Relaxed point defects in Ag2Te3O8 (P21/c)

Each is one defect in a periodic cell, named by the atoms that it adds and removes. Nearby atoms may have rearranged, and its site needn't be the most stable one. Unless it was free, the lattice is the bulk crystal's, which may come from another functional.

One Ag vacancy (Ag15O64Te24, charge +1), loosely relaxed in r2SCAN:
103
Lattice="6.7095 -7.4134 -0.0333 6.7095 7.4134 -0.0333 0.9295 0 15.4103" pbc="T T T"
O 9.564 -1.103 0.531
O 2.847 -1.063 0.583
Te 11.646 -0.967 0.677
Te 4.927 -0.91 0.701
O 6.961 -1.037 1.008
Ag 10.667 2.781 0.993
O 6.962 6.299 0.998
O 8.461 -3.424 1.133
O 8.566 3.972 1.206
O 4.721 -2.415 1.942
O 11.438 0.448 1.939
O 11.368 -2.364 1.97
Te 8.375 -1.771 2.047
O 4.695 0.419 2.017
Te 8.38 5.643 2.075
Ag 7.752 -5.05 2.246
Ag 7.813 2.334 2.296
O 5.241 -4.724 3.196
O 5.309 2.688 3.222
O 7.092 -6.716 3.402
O 7.05 -2.81 3.387
O 7.105 0.68 3.423
O 7.047 4.643 3.392
Te 5.22 -2.864 3.803
Te 11.997 0.828 3.805
Te 5.295 0.85 3.829
Te 5.216 4.527 3.799
O 10.135 -3.06 4.24
O 3.416 -3.018 4.229
O 10.173 0.915 4.213
O 3.477 0.919 4.277
O 11.975 -1.02 4.436
O 5.284 -1.015 4.455
Ag 9.394 -1.407 5.348
Ag 2.686 -1.389 5.381
Te 2.155 1.934 5.585
Te 8.852 1.924 5.556
O 5.793 -3.272 5.657
O 5.807 1.281 5.71
O 12.515 1.291 5.662
O 5.805 4.14 5.664
O 8.677 0.259 6.429
O 1.958 0.27 6.462
Ag 6.535 -0.918 6.622
O 10.261 2.601 6.629
Ag 6.56 6.474 6.612
O 3.55 2.591 6.69
Te 5.604 -4.649 6.956
Te 5.604 2.76 6.958
O 7.649 -4.781 7.067
O 7.657 2.622 7.069
O 6.705 -2.605 8.269
O 6.715 4.803 8.278
Te 8.74 -2.768 8.38
Te 8.756 4.656 8.373
Ag 7.818 -6.48 8.714
O 4.103 -2.593 8.698
O 10.803 -2.586 8.653
Ag 7.801 0.932 8.724
O 5.671 -0.248 8.928
O 12.389 -0.246 8.886
O 8.539 -4.136 9.688
Te 12.2 -1.918 9.74
O 1.855 -1.285 9.673
O 8.543 -1.299 9.651
O 8.573 3.271 9.662
Te 5.498 -1.92 9.788
Ag 4.95 1.416 10.007
Ag 11.689 1.412 9.989
O 2.415 1.016 10.912
O 9.108 1.007 10.874
O 10.882 -0.953 11.107
O 10.929 3.048 11.117
O 4.208 3.066 11.125
O 4.177 -0.951 11.158
Te 9.124 -4.537 11.546
Te 2.348 -0.834 11.54
Te 9.057 -0.846 11.513
Te 9.124 2.866 11.523
O 7.301 -4.662 11.947
O 7.248 -0.675 11.921
O 7.298 2.771 11.905
O 7.244 6.755 11.896
O 9.053 4.722 12.149
O 9.063 -2.693 12.181
Ag 6.488 5.056 12.915
Ag 6.52 -2.321 13.06
Te 5.986 -5.649 13.314
Te 5.948 1.758 13.256
O 9.658 -5.027 13.38
O 2.867 -0.469 13.413
O 9.614 -0.422 13.354
O 9.62 2.424 13.387
O 5.727 3.462 14.017
O 5.796 -3.966 14.163
Ag 3.699 -2.762 14.345
O 7.379 -6.308 14.4
O 7.357 1.126 14.356
Ag 10.452 -2.949 14.532
Te 9.406 0.952 14.649
Te 2.79 0.925 14.712
O 4.768 1.018 14.719
O 11.448 1.094 14.766

One Ag vacancy (Ag15O64Te24, atomic moments summing to 0.9 μB), loosely relaxed in r2SCAN:
103
Lattice="6.7095 -7.4134 -0.0333 6.7095 7.4134 -0.0333 0.9295 0 15.4103" pbc="T T T"
O 9.568 -1.098 0.538
O 2.849 -1.053 0.584
Te 11.641 -0.967 0.676
Te 4.919 -0.908 0.694
O 6.964 -1.047 1.004
Ag 10.663 2.774 1.005
O 6.962 6.299 0.998
O 8.47 -3.425 1.133
O 8.559 3.975 1.191
O 4.715 -2.414 1.937
O 11.443 0.446 1.941
O 11.371 -2.37 1.964
O 4.704 0.422 2.014
Te 8.374 -1.775 2.051
Te 8.375 5.629 2.074
Ag 7.77 -5.06 2.246
Ag 7.834 2.298 2.264
O 5.24 -4.726 3.196
O 5.314 2.688 3.222
O 7.093 -6.715 3.407
O 7.041 -2.809 3.381
O 7.106 0.669 3.43
O 7.042 4.652 3.395
Te 5.212 -2.863 3.8
Te 11.997 0.827 3.807
Te 5.299 0.851 3.831
Te 5.213 4.526 3.798
O 10.131 -3.062 4.231
O 3.409 -3.023 4.218
O 10.176 0.915 4.214
O 3.482 0.929 4.272
O 11.974 -1.021 4.434
O 5.275 -1.017 4.452
Ag 2.662 -1.423 5.409
Ag 9.379 -1.435 5.38
Te 2.157 1.924 5.589
Te 8.851 1.913 5.559
O 5.785 -3.272 5.653
O 5.811 1.281 5.712
O 12.516 1.292 5.664
O 5.799 4.138 5.662
O 8.681 0.259 6.445
O 1.96 0.271 6.472
Ag 6.539 -0.928 6.607
O 10.26 2.6 6.628
Ag 6.558 6.468 6.599
O 3.551 2.589 6.689
Te 5.606 -4.646 6.958
Te 5.609 2.761 6.962
O 7.648 -4.77 7.062
O 7.657 2.629 7.069
O 6.702 -2.611 8.27
O 6.713 4.795 8.278
Te 8.737 -2.766 8.374
Te 8.75 4.654 8.369
Ag 7.804 -6.466 8.732
O 4.101 -2.593 8.701
O 10.804 -2.585 8.652
Ag 7.797 0.938 8.739
O 5.665 -0.252 8.916
O 12.383 -0.25 8.875
O 8.543 -1.298 9.648
O 8.545 -4.133 9.688
Te 12.198 -1.911 9.74
O 1.851 -1.284 9.671
O 8.574 3.273 9.667
Te 5.497 -1.913 9.787
Ag 4.967 1.444 9.974
Ag 11.705 1.441 9.961
O 2.416 1.017 10.913
O 9.11 1.009 10.879
O 10.876 -0.958 11.106
O 4.213 3.07 11.128
O 10.929 3.053 11.125
O 4.17 -0.957 11.159
Te 9.13 -4.535 11.546
Te 2.344 -0.831 11.538
Te 9.053 -0.846 11.514
Te 9.127 2.865 11.526
O 7.31 -4.664 11.948
O 7.247 -0.67 11.916
O 7.3 2.767 11.906
O 7.24 6.756 11.896
O 9.045 4.723 12.148
O 9.066 -2.692 12.182
Ag 6.49 5.066 12.939
Ag 6.498 -2.292 13.083
Te 5.988 -5.639 13.313
Te 5.952 1.759 13.253
O 9.664 -5.027 13.381
O 2.864 -0.466 13.412
O 9.617 -0.422 13.353
O 9.618 2.431 13.394
O 5.741 3.457 14.034
O 5.8 -3.967 14.173
Ag 3.699 -2.754 14.331
O 7.38 -6.303 14.399
O 7.36 1.121 14.35
Ag 10.463 -2.94 14.52
Te 9.411 0.951 14.649
Te 2.793 0.926 14.714
O 4.769 1.016 14.721
O 11.452 1.087 14.763
